Relaxed crystal structures

TaOI2 (C2/m), relaxed in optB86b-vdW:
{"group": "C2/m", "cell": {"a": 15.419, "b": 3.881, "c": 7.465, "beta": 105.3}, "sites": [["Ta", "4i", 0.0005, 0, 0.2939], ["O", "4i", 0.5008, 0, 0.2869], ["I", "4i", 0.1269, 0, 0.068], ["I", "4i", 0.1554, 0, 0.5869]]}

Pb2HgO2I2 (C2/m), relaxed in optB86b-vdW:
{"group": "C2/m", "cell": {"a": 12.163, "b": 4.112, "c": 8.629, "beta": 123.16}, "sites": [["Pb", "4i", 0.1886, 0, 0.781], ["Hg", "2a", 0, 0, 0], ["O", "4i", 0.1898, 0, 0.0577], ["I", "4i", 0.4249, 0, 0.6534]]}

TlNbOI4 (C2), relaxed in optB86b-vdW:
{"group": "C2", "cell": {"a": 14.34, "b": 3.991, "c": 8.166, "beta": 106.8}, "sites": [["Tl", "2a", 0, 0, 0], ["Nb", "2b", 0, 0.5523, 0.5], ["O", "2b", 0, 0.0047, 0.5], ["I", "4c", 0.1429, 0.4952, 0.3321], ["I", "4c", 0.1454, 0.4957, 0.8119]]}

LaBiO2I2 (P4mm), relaxed in optB86b-vdW:
{"group": "P4mm", "cell": {"a": 4.086, "c": 9.131}, "sites": [["La", "1a", 0, 0, 0], ["Bi", "1b", 0.5, 0.5, 0.2642], ["O", "2c", 0.5, 0, 0.1336], ["I", "1a", 0, 0, 0.4656], ["I", "1b", 0.5, 0.5, 0.7962]]}

LaBiO2I2 (Pmma), relaxed in optB86b-vdW:
{"group": "Pmma", "cell": {"a": 5.774, "b": 5.758, "c": 9.186}, "sites": [["Bi", "2e", 0.25, 0, 0.1257], ["La", "2f", 0.25, 0.5, 0.8621], ["O", "4g", 0, 0.2452, 0], ["I", "2f", 0.25, 0.5, 0.3318], ["I", "2e", 0.25, 0, 0.6636]]}

KNbOI4 (C2), relaxed in optB86b-vdW:
{"group": "C2", "cell": {"a": 14.445, "b": 4.043, "c": 8.109, "beta": 106.51}, "sites": [["K", "2a", 0, 0, 0], ["Nb", "2b", 0, 0.5641, 0.5], ["O", "2b", 0, 0.0069, 0.5], ["I", "4c", 0.1427, 0.4979, 0.3324], ["I", "4c", 0.1449, 0.4984, 0.8117]]}
